Relaxed structures from a DFT study of interstitial B in SiC (P63mc); 4H polytype

They can include metastable forms, forms that only their symmetry keeps from distorting, and reference structures, such as a clean host or a free molecule. Many lattices were held, and may come from another functional. Learned potentials proposed many of the starting structures, and made any amorphous part.

A supercell with the defect (1 B, 80 C and 80 Si atoms, net moment 1 μB), relaxed in HSE06:
161
Lattice="-6.1558 10.6622 0 7.6948 -2.6655 -10.0772 -12.3116 -5.3311 0" pbc="T T T"
Si 1.533 -2.666 -10.067
Si 3.078 0 -10.066
Si -7.682 2.664 -10.075
Si 1.547 2.659 -10.072
Si 4.618 2.663 -10.075
Si -6.134 -5.303 -10.029
Si -10.732 2.666 -10.03
Si -3.093 5.299 -10.03
Si 0.02 5.299 -10.03
C -6.152 -5.316 -8.154
C -3.078 -5.33 -8.187
C -7.693 -2.665 -8.184
C -4.619 -2.677 -8.212
C -1.541 -2.669 -8.198
C 1.537 -2.666 -8.183
C 4.618 -2.667 -8.217
C -9.234 0 -8.185
C -6.172 0.006 -8.213
C -3.082 0.005 -8.198
C 0.007 0.003 -8.199
C 3.081 0.001 -8.181
C -10.756 2.66 -8.155
C -7.692 2.665 -8.183
C -4.631 2.675 -8.211
C -1.525 2.675 -8.213
C 1.546 2.664 -8.181
C -6.161 5.333 -8.187
C -3.091 5.321 -8.156
C 0.014 5.322 -8.155
Si -3.081 -3.553 -7.564
Si -0.002 -3.553 -7.558
Si -7.702 -0.889 -7.561
Si -4.649 -0.904 -7.621
Si -1.525 -0.895 -7.589
Si 1.541 -0.889 -7.557
Si 4.619 -0.898 -7.563
Si -6.156 1.776 -7.565
Si -3.079 1.815 -7.62
Si 0.002 1.778 -7.564
Si 3.082 1.775 -7.552
Si -7.697 4.443 -7.556
Si -3.073 7.11 -7.562
Si -0.003 7.109 -7.559
Si -4.614 -6.218 -7.546
Si -6.156 -3.547 -7.543
Si -9.226 1.771 -7.542
Si -4.63 4.444 -7.549
Si -1.539 4.44 -7.549
Si 1.546 4.438 -7.542
C -4.681 -0.917 -5.756
C -3.084 1.845 -5.756
C -7.693 -6.224 -5.665
C -9.232 -3.555 -5.657
C -3.082 -3.55 -5.666
C -10.777 -0.893 -5.652
C -7.712 -0.888 -5.667
C -1.533 -0.89 -5.697
C 1.538 -0.888 -5.662
C -12.316 1.777 -5.661
C -9.234 1.774 -5.651
C -6.159 1.777 -5.663
C -0.001 1.777 -5.666
C -10.772 4.444 -5.654
C -7.7 4.445 -5.66
C -1.542 4.436 -5.653
C -4.632 4.451 -5.662
C -6.162 7.115 -5.664
C -3.079 7.108 -5.662
C -6.154 -3.548 -5.648
Si -3.126 0.029 -5.345
Si -6.177 0 -5.051
Si -9.227 -5.334 -5.042
Si -6.156 -5.329 -5.041
Si -10.771 -2.669 -5.036
Si -7.695 -2.661 -5.034
Si -4.612 -2.655 -5.044
Si -1.545 -2.663 -5.04
Si -9.245 -0.001 -5.034
Si 0.002 0.006 -5.039
Si -10.776 2.666 -5.04
Si -7.698 2.669 -5.035
Si -4.626 2.681 -5.049
Si -1.542 2.656 -5.045
Si -9.235 5.335 -5.036
Si -6.162 5.339 -5.039
Si -3.083 5.329 -5.04
Si -0.005 5.33 -5.041
Si -4.617 7.997 -5.039
Si -1.54 7.996 -5.04
B -3.478 0.228 -3.52
C -9.197 -5.335 -3.154
C -12.327 -0.005 -3.152
C -6.271 -0.006 -3.154
C -13.849 2.663 -3.15
C -10.781 2.665 -3.151
C -4.662 2.752 -3.154
C -12.303 5.335 -3.152
C -6.155 5.338 -3.154
C -7.652 7.936 -3.153
C -10.768 -2.67 -3.145
C -7.69 -2.662 -3.145
C -4.596 -2.637 -3.139
C -9.276 0 -3.148
C 0.093 -0.004 -3.15
C -1.546 2.632 -3.141
C -7.709 2.674 -3.145
C -9.234 5.335 -3.146
C -3.077 5.321 -3.148
C -4.607 7.991 -3.147
Si -10.711 -4.446 -2.518
Si -7.679 -4.439 -2.522
Si -12.31 -1.776 -2.522
Si -9.235 -1.773 -2.518
Si -6.158 -1.766 -2.503
C -2.632 -0.252 -2.526
Si -13.858 0.886 -2.523
Si -10.796 0.889 -2.522
Si -7.761 0.893 -2.517
Si -4.86 1.023 -2.494
Si -3.083 3.548 -2.504
Si -15.383 3.552 -2.523
Si -12.313 3.556 -2.524
Si -9.245 3.558 -2.523
Si -6.179 3.594 -2.517
Si -10.773 6.223 -2.521
Si -7.671 6.192 -2.521
Si -4.612 6.216 -2.519
Si -6.143 8.88 -2.509
Si -3 -1.974 -2.374
Si -1.317 0.923 -2.374
C -10.747 -4.443 -0.618
C -12.301 -1.771 -0.627
C -9.23 -1.776 -0.624
C -6.148 -1.779 -0.608
C -13.852 0.886 -0.628
C -10.776 0.892 -0.629
C -7.703 0.889 -0.622
C -4.637 0.898 -0.626
C -3.069 3.548 -0.608
C -15.392 3.557 -0.629
C -12.316 3.552 -0.631
C -9.234 3.555 -0.629
C -6.153 3.555 -0.622
C -13.846 6.224 -0.629
C -10.776 6.209 -0.625
C -7.676 6.207 -0.625
C -4.612 6.218 -0.62
C -6.159 8.889 -0.608
C -1.449 0.94 -0.51
C -9.234 8.786 -0.511
Si -3.051 -0.017 -0.079
Si -10.767 -2.667 -0.001
Si -7.695 -2.665 0
Si -12.311 -0.002 -0.016
Si -9.24 -0.002 -0.007
Si -13.86 2.665 -0.018
Si -10.775 2.667 -0.013
Si -7.694 2.667 -0.008
Si -12.319 5.328 -0.015
Si -9.224 5.333 -0.016
Si -4.616 7.996 0.001
